Relaxed structures: ScZn2SbO6

In ScZn2SbO6, every Sc atom was replaced by Al, Y or Lu. Each began in the structure of ScZn2SbO6, and the atoms and the lattice relaxed within its symmetry.

ScZn2SbO6 (R3), relaxed in optB88-vdW (SIESTA):
{"group": "R3", "cell": {"a": 5.319, "c": 14.134}, "sites": [["O", "9b", 0.0363, 0.3498, 0.7843], ["O", "9b", 0.0394, 0.676, 0.2867], ["Sb", "3a", 0, 0, 0.7142], ["Sc", "3a", 0, 0, 0.2193], ["Zn", "3a", 0, 0, 0.4956], ["Zn", "3a", 0, 0, 0.9998]]}

AlZn2SbO6 (R3), relaxed in r2SCAN (VASP):
{"group": "R3", "cell": {"a": 5.102, "c": 13.408}, "sites": [["Al", "3a", 0, 0, 0.2143], ["O", "9b", 0.046, 0.7059, 0.2869], ["O", "9b", 0.0525, 0.3533, 0.7897], ["Sb", "3a", 0, 0, 0.7134], ["Zn", "3a", 0, 0, 0.4928], ["Zn", "3a", 0, 0, 0.9919]]}

AlZn2SbO6 (R3), relaxed in optB88-vdW (SIESTA):
{"group": "R3", "cell": {"a": 5.198, "c": 13.569}, "sites": [["Al", "3a", 0, 0, 0.2163], ["O", "9b", 0.0419, 0.7005, 0.2852], ["O", "9b", 0.052, 0.3611, 0.7893], ["Sb", "3a", 0, 0, 0.7155], ["Zn", "3a", 0, 0, 0.4942], ["Zn", "3a", 0, 0, 0.9923]]}

YZn2SbO6 (R3), relaxed in optB88-vdW (SIESTA):
{"group": "R3", "cell": {"a": 5.428, "c": 14.488}, "sites": [["O", "9b", 0.017, 0.7197, 0.6207], ["O", "9b", 0.0239, 0.3419, 0.7812], ["Sb", "3a", 0, 0, 0.7133], ["Y", "3a", 0, 0, 0.2232], ["Zn", "3a", 0, 0, 0.0035], ["Zn", "3a", 0, 0, 0.4965]]}

LuZn2SbO6 (R3), relaxed in r2SCAN (VASP):
{"group": "R3", "cell": {"a": 5.316, "c": 14.341}, "sites": [["Lu", "3a", 0, 0, 0.7815], ["O", "9b", 0.024, 0.3343, 0.8844], ["O", "9b", 0.0449, 0.6722, 0.0434], ["Sb", "3a", 0, 0, 0.2884], ["Zn", "3a", 0, 0, 0.5059], ["Zn", "3a", 0, 0, 0.999]]}

LuZn2SbO6 (R3), relaxed in optB88-vdW (SIESTA):
{"group": "R3", "cell": {"a": 5.401, "c": 14.393}, "sites": [["Lu", "3a", 0, 0, 0.2217], ["O", "9b", 0.0096, 0.7135, 0.6205], ["O", "9b", 0.0271, 0.3442, 0.7821], ["Sb", "3a", 0, 0, 0.7138], ["Zn", "3a", 0, 0, 0.0017], ["Zn", "3a", 0, 0, 0.4969]]}

AlZn2SbO6 (R3), held on the lattice of ScZn2SbO6, relaxed in PBEsol (VASP):
{"group": "R3", "cell": {"a": 5.236, "c": 14.039}, "sites": [["Al", "3a", 0, 0, 0.2148], ["O", "9b", 0.0459, 0.7022, 0.2862], ["O", "9b", 0.0508, 0.3534, 0.7881], ["Sb", "3a", 0, 0, 0.7127], ["Zn", "3a", 0, 0, 0.4959], ["Zn", "3a", 0, 0, 0.9956]]}

AlZn2SbO6 (R3), held on the lattice of ScZn2SbO6, relaxed in r2SCAN (VASP):
{"group": "R3", "cell": {"a": 5.24, "c": 14.054}, "sites": [["Al", "3a", 0, 0, 0.785], ["O", "9b", 0.01, 0.6289, 0.0466], ["O", "9b", 0.0176, 0.3848, 0.5452], ["Sb", "3a", 0, 0, 0.2874], ["Zn", "3a", 0, 0, 0.0051], ["Zn", "3a", 0, 0, 0.5052]]}

AlZn2SbO6 (R3), held on the lattice of ScZn2SbO6, relaxed in optB88-vdW (SIESTA):
{"group": "R3", "cell": {"a": 5.319, "c": 14.134}, "sites": [["Al", "3a", 0, 0, 0.7834], ["O", "9b", 0.0107, 0.6348, 0.0486], ["O", "9b", 0.024, 0.3062, 0.8785], ["Sb", "3a", 0, 0, 0.2849], ["Zn", "3a", 0, 0, 0.0053], ["Zn", "3a", 0, 0, 0.5031]]}
